Relaxed surfaces of BiCa2VO6 (Cmc21)

Miller indices refer to the conventional cell with roughly a = 8.8 Å, b = 11.9 Å, c = 5.5 Å. A slab's termination, or an adsorbate's site, needn't be the most stable one. Unless it was free, the lattice is the bulk crystal's, which may come from another functional.

A (221) slab (8 Bi, 16 Ca, 48 O and 8 V atoms), relaxed in r2SCAN with the first 33 atoms held:
80
Lattice="7.4377 0 0 2.1421 13.1802 0 0 0 27.3464" pbc="T T F"
O 4.278 2.07 11.708
O 8.81 11.482 11.743
O 1.593 1.982 11.975
O 2.912 7.944 12.121
V 6.55 5.925 12.177
Ca 6.953 12.79 12.239
O 7.987 5.02 12.375
Ca 6.849 2.761 12.462
Bi 8.717 9.416 12.504
O 5.301 4.814 12.566
V 3.03 2.178 12.88
Ca 2.731 5.787 12.881
Bi 3.005 12.442 12.922
O 6.539 7.366 13.112
Ca 4.769 8.939 13.105
O 6.592 0.604 13.289
O 6.336 10.886 13.503
O 2.988 10.308 13.572
O 3.244 0.782 13.843
O 3.041 3.628 13.802
O 6.668 2.967 14.74
O 4.278 6.736 14.704
O 1.593 6.647 14.972
O 2.912 12.61 15.118
Ca 4.811 4.275 15.235
V 6.55 10.591 15.173
O 7.987 9.686 15.371
Bi 6.575 0.901 15.5
Ca 6.849 7.427 15.459
O 5.301 9.479 15.563
Bi 0.863 3.927 15.919
V 3.03 6.844 15.877
Ca 2.731 10.453 15.878
O 6.215 1.796 7.73
O 1.353 6.77 8.883
O 6.566 10.486 8.907
O 3.704 10.489 9.131
V 6.551 1.358 9.249
O 2.865 3.248 9.175
O 0.567 0.385 9.356
Ca 7.002 8.187 9.43
Ca 8.928 11.451 9.478
Bi 1.376 4.653 9.607
O 5.313 0.278 9.832
Ca 2.731 1.06 9.78
Bi 2.981 7.755 9.908
V 5.191 10.653 9.919
O 6.614 2.85 10.229
Ca 4.682 4.066 10.221
O 8.797 9.139 10.318
O 6.284 6.231 10.523
O 2.992 5.572 10.675
O 5.395 9.237 10.915
O 5.177 12.109 10.862
Ca 2.652 0.406 16.048
O 6.549 12.02 16.138
O 6.622 5.258 16.427
O 0.877 1.814 16.54
O 4.23 2.439 16.545
O 3.251 5.434 16.838
O 3.053 8.266 16.843
O 6.561 7.676 17.712
O 4.239 11.432 17.675
O 8.964 11.267 17.846
Ca 4.887 9.217 18.123
V 4.342 2.091 18.218
O 0.752 3.995 18.297
O 3.11 0.913 18.435
Ca 6.865 12.146 18.448
O 5.818 1.238 18.494
Bi 6.698 5.614 18.572
Bi 8.224 8.797 18.641
Ca 0.692 1.648 18.772
V 2.945 11.426 18.84
Ca 2.59 5.095 18.942
O 4.11 3.472 19.186
O 6.671 10.043 19.227
O 8.415 6.617 19.367
O 3.139 9.918 19.602
O 2.861 12.807 19.79
